Relaxed structures from a DFT study of Ir substituting for Al at the metastable form of the coincidence interface of IrAl(110) with O-terminated α-quartz SiO2(0001)

They can include metastable forms and reference structures, such as a clean host or a free molecule. Learned potentials proposed many of the starting structures, and made any amorphous part.

A periodic cell (Al63Ir65), relaxed in r2SCAN:
128
Lattice="11.9744 0 0 0 11.9744 0 0 0 11.9744" pbc="T T T"
Ir 5.997 2.988 0.003
Ir 8.973 2.988 0.002
Ir 0.002 5.989 0.003
Ir 2.993 5.99 0.003
Ir 5.99 5.985 0.002
Ir 8.978 5.985 0.002
Ir 0.002 8.969 0.003
Ir 2.994 8.969 0.003
Ir 5.991 8.973 0.002
Ir 8.979 8.973 0.002
Ir 5.997 11.97 0.003
Ir 8.972 11.97 0.002
Ir 1.498 1.492 1.499
Al 4.448 1.492 1.498
Al 7.485 1.492 1.499
Al 10.521 1.491 1.499
Al 1.498 4.441 1.499
Al 4.498 4.493 1.499
Al 7.484 4.486 1.498
Al 10.471 4.494 1.498
Al 1.497 7.479 1.499
Al 4.489 7.479 1.499
Al 7.485 7.479 1.499
Al 10.481 7.479 1.499
Al 1.497 10.518 1.498
Al 4.498 10.464 1.499
Al 7.485 10.472 1.499
Al 10.472 10.465 1.498
Ir 3.034 3.023 3.036
Ir 5.997 2.988 2.995
Ir 8.972 2.988 2.995
Ir 11.936 3.024 3.034
Ir 0.002 5.989 2.994
Ir 2.993 5.99 2.994
Ir 5.99 5.985 2.995
Ir 8.979 5.985 2.995
Ir 0.002 8.969 2.994
Ir 2.993 8.969 2.994
Ir 5.991 8.973 2.995
Ir 8.979 8.973 2.995
Ir 3.033 11.934 3.033
Ir 11.937 11.935 3.036
Ir 5.997 11.97 2.995
Ir 8.973 11.97 2.995
Al 1.498 1.492 4.449
Al 4.499 1.492 4.5
Al 7.485 1.492 4.49
Al 10.47 1.492 4.5
Al 1.498 4.494 4.498
Al 4.499 4.495 4.499
Al 7.484 4.485 4.489
Al 10.47 4.495 4.499
Al 1.497 7.479 4.489
Al 4.488 7.479 4.488
Al 7.485 7.479 4.494
Al 10.481 7.479 4.488
Al 1.498 10.464 4.498
Al 4.499 10.462 4.5
Al 7.485 10.473 4.489
Al 10.47 10.463 4.5
Ir 0.002 2.988 5.997
Ir 2.993 2.988 5.999
Ir 5.991 2.989 5.993
Ir 8.978 2.989 5.992
Ir 0.001 5.985 5.992
Ir 2.994 5.985 5.992
Ir 5.988 5.982 5.989
Ir 8.981 5.982 5.989
Ir 0.001 8.973 5.992
Ir 2.994 8.973 5.992
Ir 5.988 8.975 5.989
Ir 8.981 8.975 5.989
Ir 0.002 11.97 5.998
Ir 2.994 11.97 5.998
Ir 5.991 11.969 5.993
Ir 8.978 11.969 5.992
Al 1.497 1.492 7.486
Al 4.49 1.492 7.486
Al 7.485 1.492 7.486
Al 10.48 1.492 7.485
Al 1.497 4.486 7.486
Al 4.488 4.485 7.486
Al 7.485 4.49 7.486
Al 10.481 4.485 7.486
Al 1.497 7.479 7.486
Al 4.493 7.479 7.486
Al 7.485 7.479 7.486
Al 10.476 7.479 7.486
Al 1.497 10.472 7.486
Al 4.489 10.473 7.486
Al 7.485 10.467 7.486
Al 10.481 10.473 7.486
Ir 0.001 2.988 8.974
Ir 2.993 2.988 8.973
Ir 5.991 2.989 8.979
Ir 8.978 2.989 8.979
Ir 0.001 5.985 8.98
Ir 2.994 5.985 8.979
Ir 5.988 5.982 8.982
Ir 8.981 5.982 8.982
Ir 0.001 8.973 8.98
Ir 2.994 8.973 8.979
Ir 5.988 8.975 8.982
Ir 8.981 8.975 8.982
Ir 0.002 11.97 8.973
Ir 2.994 11.97 8.974
Ir 5.991 11.969 8.979
Ir 8.978 11.97 8.979
Al 1.497 1.492 10.523
Al 4.499 1.492 10.472
Al 7.485 1.492 10.482
Al 10.47 1.492 10.472
Al 1.497 4.494 10.473
Al 4.499 4.495 10.472
Al 7.485 4.485 10.483
Al 10.47 4.495 10.472
Al 1.497 7.479 10.483
Al 4.488 7.479 10.483
Al 7.485 7.479 10.478
Al 10.481 7.479 10.483
Al 1.497 10.464 10.473
Al 4.499 10.463 10.472
Al 7.485 10.473 10.483
Al 10.47 10.463 10.472
Ir 3.033 3.023 11.935
Ir 11.937 3.023 11.939
Ir 3.034 11.934 11.938
Ir 11.935 11.935 11.935

A periodic cell (Al62Ir64O72Si30), relaxed in r2SCAN with the first 38 atoms held:
228
Lattice="0 8.4671 0 -14.9678 0 0 -0.5957 -0.9874 24.3808" pbc="T T T"
Al -13.239 5.797 0.033
Ir -11.657 3.868 0.146
Al -4.309 5.951 0.081
Ir -5.744 3.912 0.221
Ir -14.895 3.961 0.208
Ir -8.651 4.042 0.193
Ir -2.749 4.044 0.239
Ir -8.664 8.09 0.151
Ir -14.698 8.233 0.214
Ir -11.919 8.235 0.2
Ir -2.847 8.153 0.22
Ir -5.692 8.268 0.215
Si -12.256 1.557 21.5
Si -9.775 5.786 21.554
Si -14.774 5.717 21.72
Si -7.332 1.705 21.752
Si -2.222 1.683 21.795
Si -4.748 5.97 21.777
O -13.635 0.93 21.986
O -1.036 4.882 22.315
O -11.019 5.281 22.415
O -5.954 1.797 22.627
O -8.52 5.962 22.594
O -3.39 6.124 22.657
O -8.517 1.455 22.835
O -11.308 1.643 22.833
O -3.344 1.231 22.923
O -0.981 1.627 22.895
O -5.862 5.511 22.922
O -13.757 5.891 22.994
Al -14.227 0.885 23.607
Al -2.142 5.131 23.638
Al -4.931 0.855 23.801
Al -7.631 5.021 23.814
Al -10.921 5.033 24.148
Al -10.831 0.613 24.221
Al -1.972 0.691 24.34
Al -7.91 0.736 24.374
Al -13.239 3.761 2.094
Al -10.241 3.788 2.138
Al -10.27 8.012 2.077
Al -1.268 8.018 2.148
Ir -14.767 1.71 2.202
Ir -11.744 1.669 2.187
Ir -8.779 1.659 2.156
Ir -5.78 1.685 2.215
Ir -2.783 1.675 2.19
Al -7.266 3.798 2.174
Al -4.269 3.777 2.194
Al -1.297 3.811 2.228
Ir -14.744 5.904 2.189
Ir -11.764 5.899 2.159
Ir -8.783 5.914 2.184
Ir -5.784 5.911 2.198
Ir -2.767 5.935 2.236
Al -13.277 8.039 2.216
Al -7.263 8.006 2.169
Al -4.278 8.039 2.224
Al -10.286 1.676 4.237
Al -7.276 1.677 4.25
Al -13.269 5.911 4.244
Al -10.262 5.912 4.237
Al -7.29 5.915 4.248
Al -13.253 1.686 4.255
Al -4.273 1.682 4.267
Al -1.284 1.685 4.254
Ir -14.745 3.791 4.312
Ir -11.766 3.798 4.28
Ir -8.773 3.777 4.282
Ir -5.78 3.796 4.301
Ir -2.782 3.799 4.309
Al -4.276 5.92 4.258
Al -1.265 5.924 4.276
Ir -14.76 8.04 4.308
Ir -11.763 8.011 4.284
Ir -8.782 8.032 4.282
Ir -5.781 8.022 4.306
Ir -2.769 8.031 4.317
Ir -14.758 1.67 6.396
Ir -11.766 1.669 6.364
Ir -8.782 1.676 6.359
Ir -5.769 1.669 6.368
Ir -2.774 1.679 6.37
Al -13.27 3.794 6.434
Al -10.271 3.786 6.407
Al -7.251 3.79 6.414
Al -4.292 3.791 6.403
Al -1.268 3.795 6.429
Ir -14.756 5.92 6.39
Ir -11.771 5.906 6.362
Ir -8.769 5.896 6.353
Ir -5.774 5.905 6.369
Ir -2.771 5.908 6.367
Al -13.266 8.027 6.444
Al -10.286 8.027 6.397
Al -7.286 8.025 6.411
Al -4.252 8.029 6.424
Al -1.284 8.033 6.464
Al -7.28 1.671 8.44
Ir -2.82 3.81 8.426
Al -10.257 5.917 8.443
Ir -8.802 8.032 8.441
Ir -5.779 8.029 8.446
Al -13.249 1.71 8.514
Al -10.293 1.675 8.528
Al -4.247 1.665 8.511
Al -1.306 1.688 8.546
Ir -14.789 3.817 8.502
Ir -11.737 3.791 8.451
Ir -8.728 3.802 8.475
Al -13.299 5.894 8.54
Al -7.257 5.926 8.496
Al -4.258 5.94 8.47
Ir -14.733 8.032 8.539
Ir -11.772 8.029 8.494
Ir -2.778 8.04 8.489
Ir -5.767 3.806 8.567
Al -1.299 5.93 8.553
Ir -8.776 1.634 10.498
Ir -5.777 1.596 10.454
Ir -14.749 1.715 10.513
Ir -11.735 5.809 10.456
Ir -8.753 5.988 10.493
Ir -5.724 5.983 10.501
Al -7.308 -0.413 10.631
Ir -2.85 1.495 10.629
Ir -11.741 1.75 10.597
Ir -14.801 5.888 10.606
Ir -2.835 6.088 10.572
Al -10.15 3.84 10.665
Ir -13.251 -0.415 10.862
Ir -7.175 3.769 10.889
Ir -4.207 3.805 10.907
Ir -1.457 3.774 10.897
Al -13.313 3.738 11.185
Al -10.459 7.885 11.172
Al -1.081 -0.382 11.338
Al -4.425 7.95 11.355
Al -7.249 5.765 12.52
Al -10.051 1.644 12.591
Al -4.615 1.851 12.603
Al -12.907 6.065 12.579
Al -2.108 5.183 12.82
Al -1.099 2.234 12.882
O -10.385 -0.078 13.023
O -13.153 4.275 12.998
O -4.849 0.042 13.099
O -1.118 0.304 13.11
O -7.541 4.136 13.134
O -2.261 3.675 13.824
O -6.843 6.86 13.761
O -9.552 2.555 13.938
O -14.771 2.472 14.016
O -2.061 6.498 13.958
O -12.205 6.708 14.008
O -4.552 2.474 14.189
Si -5.85 -0.496 14.323
Si -13.769 3.636 14.412
Si -8.485 3.665 14.381
Si -11.181 7.865 14.392
Si -1.389 7.858 14.478
O -6.718 0.739 14.89
Si -3.525 3.48 14.865
O -9.269 4.973 14.922
O -11.955 0.676 14.991
O -14.535 4.899 15.071
O -4.267 4.877 15.169
O -2.279 0.419 15.363
O -12.613 3.136 15.438
O -15.082 7.432 15.412
O -10.048 7.402 15.448
O -4.942 7.392 15.527
O -7.494 3.158 15.556
Si -6.97 1.747 16.129
Si -9.532 6.024 16.115
Si -12.092 1.778 16.163
O -2.85 2.896 16.204
Si -14.609 6.07 16.177
Si -4.528 6.028 16.272
Si -2.254 1.451 16.609
O -10.653 1.993 16.865
O -13.173 6.299 16.87
O -8.167 6.288 16.935
O -5.604 1.969 16.968
O -8.116 1.157 17.104
O -0.762 1.669 17.139
O -10.664 5.463 17.12
O -3.174 6.299 17.088
O -13.142 1.271 17.293
O -5.666 5.573 17.321
O -0.683 5.594 17.329
O -3.244 0.912 17.76
Si -9.52 1.4 17.859
Si -12.055 5.724 17.89
Si -7.114 5.715 18.011
Si -14.501 1.424 18.147
Si -2.067 5.788 18.131
Si -4.699 1.462 18.201
O -9.95 -0.033 18.468
O -12.5 4.311 18.528
O -7.555 4.263 18.557
O -5.427 0.217 18.889
O -2.55 4.431 18.875
O -14.821 0.089 19.006
O -9.338 2.439 19.085
O -11.881 6.799 19.079
O -14.407 2.665 19.175
O -4.511 2.675 19.253
O -7.052 6.697 19.302
O -1.906 6.914 19.266
Si -10.863 -0.576 19.686
Si -8.478 3.635 19.724
Si -13.354 3.74 19.773
Si -3.552 3.762 19.947
Si -6.267 -0.558 20.003
Si -0.943 -0.519 20.029
O -11.646 0.671 20.308
O -9.439 4.75 20.353
O -14.151 4.963 20.447
O -1.924 0.616 20.649
O -4.522 4.858 20.64
O -7.282 0.448 20.735
O -12.422 3.046 20.883
O -7.53 3.067 20.916
O -9.986 7.229 20.858
O -2.672 3.049 21.11
O -5.217 7.353 21.116
O -15.192 7.198 21.248

A periodic cell (Al62Ir64O72Si30), relaxed in r2SCAN with the first 38 atoms held:
228
Lattice="0 8.4671 0 -14.9678 0 0 -0.5957 -0.9874 24.3808" pbc="T T T"
Al -13.239 5.797 0.033
Ir -11.657 3.868 0.146
Al -4.309 5.951 0.081
Ir -5.744 3.912 0.221
Ir -14.895 3.961 0.208
Ir -8.651 4.042 0.193
Ir -2.749 4.044 0.239
Ir -8.664 8.09 0.151
Ir -14.698 8.233 0.214
Ir -11.919 8.235 0.2
Ir -2.847 8.153 0.22
Ir -5.692 8.268 0.215
Si -12.256 1.557 21.5
Si -9.775 5.786 21.554
Si -14.774 5.717 21.72
Si -7.332 1.705 21.752
Si -2.222 1.683 21.795
Si -4.748 5.97 21.777
O -13.635 0.93 21.986
O -1.036 4.882 22.315
O -11.019 5.281 22.415
O -5.954 1.797 22.627
O -8.52 5.962 22.594
O -3.39 6.124 22.657
O -8.517 1.455 22.835
O -11.308 1.643 22.833
O -3.344 1.231 22.923
O -0.981 1.627 22.895
O -5.862 5.511 22.922
O -13.757 5.891 22.994
Al -14.227 0.885 23.607
Al -2.142 5.131 23.638
Al -4.931 0.855 23.801
Al -7.631 5.021 23.814
Al -10.921 5.033 24.148
Al -10.831 0.613 24.221
Al -1.972 0.691 24.34
Al -7.91 0.736 24.374
Al -13.244 3.762 2.09
Al -10.243 3.788 2.135
Al -10.271 8.013 2.076
Al -1.272 8.018 2.15
Ir -14.775 1.71 2.203
Ir -11.749 1.668 2.183
Ir -8.778 1.659 2.154
Ir -5.779 1.685 2.218
Ir -2.788 1.676 2.196
Al -7.263 3.798 2.175
Al -4.271 3.778 2.199
Al -1.303 3.812 2.231
Ir -14.751 5.906 2.188
Ir -11.767 5.901 2.156
Ir -8.782 5.914 2.182
Ir -5.784 5.911 2.201
Ir -2.773 5.935 2.244
Al -13.282 8.039 2.216
Al -7.262 8.007 2.17
Al -4.279 8.039 2.227
Al -13.262 1.686 4.248
Al -10.288 1.676 4.228
Al -13.276 5.914 4.237
Al -10.267 5.913 4.229
Al -7.274 1.677 4.251
Al -4.275 1.682 4.281
Al -1.294 1.687 4.26
Ir -14.751 3.792 4.309
Ir -11.774 3.8 4.269
Ir -8.774 3.776 4.273
Ir -5.779 3.795 4.313
Ir -2.792 3.8 4.322
Al -7.288 5.914 4.25
Al -4.282 5.92 4.269
Al -1.272 5.923 4.282
Ir -14.77 8.041 4.309
Ir -11.766 8.013 4.28
Ir -8.783 8.031 4.279
Ir -5.782 8.023 4.311
Ir -2.774 8.031 4.329
Ir -11.773 1.666 6.349
Ir -8.776 5.891 6.339
Ir -14.767 1.67 6.391
Ir -8.787 1.673 6.351
Ir -5.776 1.666 6.38
Ir -2.783 1.687 6.396
Al -13.264 3.797 6.428
Al -10.287 3.786 6.377
Al -7.276 3.789 6.411
Al -4.296 3.792 6.449
Al -1.268 3.795 6.422
Ir -14.76 5.92 6.386
Ir -11.779 5.91 6.351
Ir -5.779 5.91 6.383
Ir -2.782 5.903 6.391
Al -13.273 8.026 6.438
Al -10.29 8.024 6.4
Al -7.282 8.023 6.413
Al -4.257 8.031 6.433
Al -1.294 8.036 6.474
Al -7.287 1.675 8.448
Ir -11.72 3.801 8.442
Al -10.266 5.936 8.416
Ir -8.78 8.02 8.435
Al -13.256 1.712 8.469
Al -10.303 1.662 8.481
Ir -14.782 3.815 8.483
Ir -8.761 3.811 8.498
Ir -5.807 3.803 8.509
Ir -2.773 3.797 8.483
Al -13.289 5.895 8.536
Al -7.301 5.927 8.495
Al -4.267 5.926 8.522
Al -1.29 5.944 8.539
Ir -14.744 8.03 8.538
Ir -11.79 8.02 8.494
Ir -5.768 8.03 8.468
Ir -2.807 8.046 8.509
Al -4.283 1.678 8.559
Al -1.312 1.67 8.573
Ir -8.823 1.492 10.47
Ir -14.702 1.682 10.493
Ir -11.779 1.697 10.511
Ir -5.836 1.691 10.526
Ir -11.7 5.818 10.454
Ir -5.842 5.899 10.505
Ir -8.842 6.043 10.531
Al -7.228 -0.426 10.649
Ir -14.798 5.904 10.595
Ir -2.774 6.037 10.58
Ir -2.906 1.569 10.684
Al -4.198 3.867 10.656
Ir -10.119 3.767 10.849
Ir -7.529 3.741 10.902
Ir -1.243 3.76 10.886
Ir -13.269 8.018 10.881
Al -13.2 3.743 11.178
Al -10.53 7.954 11.22
Al -1.139 -0.366 11.319
Al -4.407 7.838 11.308
Al -4.592 1.617 12.626
Al -10.102 1.833 12.579
Al -7.187 5.754 12.552
Al -12.85 6.063 12.59
Al -1.951 5.237 12.8
Al -1.12 2.234 12.867
O -10.442 0.066 13.015
O -13.129 4.278 13.003
O -4.839 -0.112 13.132
O -1.09 0.308 13.103
O -7.508 4.111 13.119
O -2.276 3.726 13.753
O -6.902 6.82 13.852
O -14.795 2.497 14.009
O -9.478 2.496 14.025
O -1.99 6.501 13.989
O -12.135 6.722 14.001
O -4.551 2.522 14.064
Si -11.15 -0.553 14.392
Si -5.874 -0.549 14.37
Si -13.775 3.646 14.408
Si -8.447 3.66 14.393
Si -1.342 7.877 14.484
Si -3.535 3.509 14.79
O -6.684 0.751 14.881
O -9.237 4.972 14.912
O -11.968 0.664 15.048
O -14.527 4.928 15.053
O -4.299 4.883 15.142
O -2.258 0.431 15.353
O -12.629 3.136 15.441
O -9.984 7.427 15.404
O -15.043 7.468 15.437
O -7.422 3.191 15.557
O -4.978 7.38 15.597
Si -6.952 1.758 16.122
O -2.866 2.902 16.124
Si -9.498 6.044 16.09
Si -12.102 1.792 16.19
Si -14.59 6.086 16.178
Si -4.529 6 16.288
Si -2.247 1.483 16.582
O -10.663 2.018 16.889
O -13.152 6.295 16.865
O -8.134 6.29 16.921
O -5.589 1.959 16.968
O -8.12 1.182 17.08
O -0.762 1.734 17.122
O -10.64 5.497 17.097
O -3.154 6.266 17.067
O -13.151 1.292 17.32
O -0.661 5.601 17.332
O -5.641 5.527 17.356
O -3.221 0.946 17.747
Si -9.516 1.41 17.857
Si -12.029 5.729 17.882
Si -7.102 5.707 18.014
Si -14.522 1.454 18.15
Si -2.053 5.776 18.126
Si -4.683 1.463 18.203
O -9.94 -0.027 18.461
O -12.477 4.315 18.527
O -7.563 4.264 18.563
O -5.394 0.206 18.891
O -2.539 4.415 18.865
O -14.862 0.112 18.989
O -9.326 2.43 19.097
O -11.865 6.8 19.076
O -14.414 2.688 19.184
O -4.51 2.674 19.259
O -7.044 6.703 19.296
O -1.915 6.903 19.263
Si -10.851 -0.571 19.683
Si -8.478 3.635 19.733
Si -13.342 3.751 19.771
Si -3.545 3.762 19.945
Si -6.256 -0.554 19.998
Si -0.959 -0.521 20.024
O -11.641 0.669 20.31
O -9.446 4.748 20.355
O -14.135 4.973 20.449
O -4.512 4.864 20.634
O -7.271 0.46 20.721
O -1.942 0.605 20.654
O -12.416 3.045 20.88
O -7.53 3.075 20.928
O -9.976 7.23 20.856
O -2.666 3.051 21.109
O -5.22 7.354 21.123
O -15.192 7.196 21.236

A periodic cell (Al62Ir64O72Si30), relaxed in r2SCAN with the first 38 atoms held:
228
Lattice="0 8.4671 0 -14.9678 0 0 -0.5957 -0.9874 24.3808" pbc="T T T"
Al -13.239 5.797 0.033
Ir -11.657 3.868 0.146
Al -4.309 5.951 0.081
Ir -5.744 3.912 0.221
Ir -14.895 3.961 0.208
Ir -8.651 4.042 0.193
Ir -2.749 4.044 0.239
Ir -8.664 8.09 0.151
Ir -14.698 8.233 0.214
Ir -11.919 8.235 0.2
Ir -2.847 8.153 0.22
Ir -5.692 8.268 0.215
Si -12.256 1.557 21.5
Si -9.775 5.786 21.554
Si -14.774 5.717 21.72
Si -7.332 1.705 21.752
Si -2.222 1.683 21.795
Si -4.748 5.97 21.777
O -13.635 0.93 21.986
O -1.036 4.882 22.315
O -11.019 5.281 22.415
O -5.954 1.797 22.627
O -8.52 5.962 22.594
O -3.39 6.124 22.657
O -8.517 1.455 22.835
O -11.308 1.643 22.833
O -3.344 1.231 22.923
O -0.981 1.627 22.895
O -5.862 5.511 22.922
O -13.757 5.891 22.994
Al -14.227 0.885 23.607
Al -2.142 5.131 23.638
Al -4.931 0.855 23.801
Al -7.631 5.021 23.814
Al -10.921 5.033 24.148
Al -10.831 0.613 24.221
Al -1.972 0.691 24.34
Al -7.91 0.736 24.374
Ir -8.778 1.662 2.149
Al -13.244 3.762 2.091
Al -10.243 3.79 2.131
Al -10.271 8.015 2.074
Ir -14.775 1.712 2.209
Ir -11.752 1.671 2.184
Ir -5.774 1.688 2.219
Ir -2.785 1.679 2.203
Al -7.262 3.802 2.172
Al -4.268 3.781 2.197
Al -1.302 3.814 2.231
Ir -14.751 5.907 2.191
Ir -11.768 5.902 2.154
Ir -8.782 5.918 2.177
Ir -5.782 5.917 2.197
Ir -2.77 5.937 2.246
Al -13.284 8.043 2.216
Al -7.259 8.011 2.168
Al -4.277 8.044 2.228
Al -1.272 8.021 2.151
Al -10.286 1.677 4.223
Al -7.276 1.681 4.243
Al -13.275 5.917 4.237
Al -10.267 5.917 4.224
Al -7.289 5.922 4.242
Al -13.269 1.689 4.262
Al -4.266 1.688 4.294
Al -1.293 1.691 4.277
Ir -14.752 3.799 4.309
Ir -11.77 3.8 4.267
Ir -8.776 3.781 4.265
Ir -5.777 3.802 4.301
Ir -2.788 3.809 4.324
Al -4.28 5.929 4.267
Al -1.273 5.932 4.294
Ir -14.77 8.045 4.313
Ir -11.767 8.015 4.275
Ir -8.783 8.036 4.272
Ir -5.781 8.029 4.309
Ir -2.771 8.038 4.333
Ir -11.759 1.669 6.347
Ir -8.789 1.681 6.345
Ir -11.774 5.909 6.348
Ir -8.779 5.898 6.332
Ir -14.767 1.679 6.417
Ir -5.787 1.679 6.37
Ir -2.776 1.702 6.425
Al -13.253 3.799 6.41
Al -10.279 3.79 6.382
Al -7.273 3.795 6.384
Al -4.302 3.803 6.43
Al -1.271 3.798 6.424
Ir -14.746 5.926 6.386
Ir -5.782 5.913 6.368
Ir -2.791 5.926 6.397
Al -13.271 8.032 6.429
Al -10.286 8.028 6.384
Al -7.288 8.032 6.406
Al -4.258 8.048 6.438
Al -1.298 8.058 6.484
Al -7.294 1.67 8.45
Ir -11.716 3.789 8.441
Al -10.269 5.927 8.426
Ir -8.808 8.034 8.42
Al -13.219 1.714 8.468
Al -10.286 1.667 8.514
Al -4.319 1.707 8.528
Ir -14.763 3.841 8.462
Ir -8.741 3.81 8.458
Ir -5.833 3.823 8.508
Ir -2.787 3.851 8.459
Al -7.301 5.946 8.479
Al -4.291 5.948 8.522
Ir -14.746 8.024 8.523
Ir -11.784 8.02 8.469
Ir -5.784 8.032 8.453
Ir -2.809 8.062 8.538
Al -13.274 5.901 8.571
Al -1.27 5.951 8.551
Ir -1.287 1.691 8.899
Ir -8.797 1.555 10.5
Ir -5.895 1.64 10.537
Ir -11.7 5.766 10.487
Ir -5.841 5.945 10.498
Ir -8.818 6.028 10.489
Al -7.293 -0.426 10.65
Ir -14.373 1.659 10.61
Ir -11.661 1.704 10.614
Ir -2.758 5.966 10.562
Ir -3.138 1.543 10.71
Ir -1.264 3.552 10.732
Al -10.119 3.802 10.662
Al -4.296 3.876 10.669
Ir -14.795 5.879 10.665
Ir -7.388 3.744 10.867
Ir -13.176 7.96 10.917
Al -1.169 -0.364 11.202
Al -10.451 7.878 11.238
Al -13.161 3.74 11.276
Al -4.386 7.779 11.396
Al -7.24 5.736 12.529
Al -10.077 1.628 12.609
Al -12.888 6.061 12.643
Al -4.7 1.59 12.681
Al -1.867 5.248 12.725
Al -1.098 2.273 12.858
O -1.118 0.35 13.004
O -10.355 -0.094 13.076
O -7.569 4.104 13.125
O -13.094 4.262 13.068
O -4.88 -0.146 13.183
O -2.26 3.734 13.672
O -9.585 2.557 13.945
O -1.951 6.513 13.921
O -6.955 6.784 13.854
O -14.803 2.5 14.035
O -4.551 2.535 14.085
O -12.152 6.673 14.069
Si -1.314 -0.57 14.404
Si -8.509 3.656 14.385
Si -11.152 7.854 14.44
Si -5.934 7.874 14.394
Si -13.772 3.635 14.454
Si -3.498 3.526 14.75
O -6.728 0.728 14.882
O -9.283 4.964 14.938
O -11.946 0.664 15.019
O -14.53 4.92 15.08
O -4.245 4.904 15.123
O -2.226 0.439 15.294
O -15.007 7.484 15.356
O -12.643 3.115 15.494
O -10.016 7.411 15.501
O -7.51 3.142 15.551
O -5.047 7.354 15.634
Si -6.978 1.737 16.128
O -2.791 2.919 16.065
Si -9.51 6.015 16.139
Si -12.09 1.759 16.196
Si -14.583 6.121 16.159
Si -4.536 5.981 16.294
Si -2.218 1.484 16.533
O -10.646 1.99 16.883
O -5.602 1.964 16.946
O -13.149 6.317 16.866
O -8.126 6.258 16.936
O -8.108 1.148 17.121
O -0.736 1.699 17.099
O -3.18 6.29 17.088
O -10.641 5.463 17.151
O -13.128 1.24 17.329
O -5.639 5.451 17.344
O -0.674 5.678 17.311
O -3.222 0.963 17.681
Si -9.515 1.388 17.875
Si -12.048 5.725 17.897
Si -7.085 5.679 18.02
Si -14.509 1.424 18.143
Si -2.06 5.801 18.125
Si -4.674 1.473 18.172
O -9.95 -0.047 18.471
O -12.512 4.311 18.52
O -7.562 4.246 18.577
O -5.366 0.218 18.885
O -2.521 4.425 18.856
O -14.861 0.089 18.986
O -9.338 2.419 19.108
O -11.885 6.79 19.098
O -14.416 2.662 19.175
O -4.489 2.687 19.223
O -7.004 6.699 19.281
O -1.932 6.908 19.281
Si -10.864 -0.581 19.693
Si -8.49 3.626 19.741
Si -13.359 3.738 19.77
Si -3.534 3.769 19.932
Si -6.235 -0.546 19.988
Si -0.959 -0.523 20.03
O -11.645 0.669 20.31
O -9.452 4.75 20.351
O -14.155 4.959 20.447
O -4.503 4.867 20.629
O -7.257 0.467 20.708
O -1.937 0.61 20.653
O -12.422 3.043 20.876
O -7.54 3.078 20.938
O -9.979 7.232 20.863
O -2.666 3.048 21.101
O -5.211 7.358 21.122
O -15.188 7.197 21.239
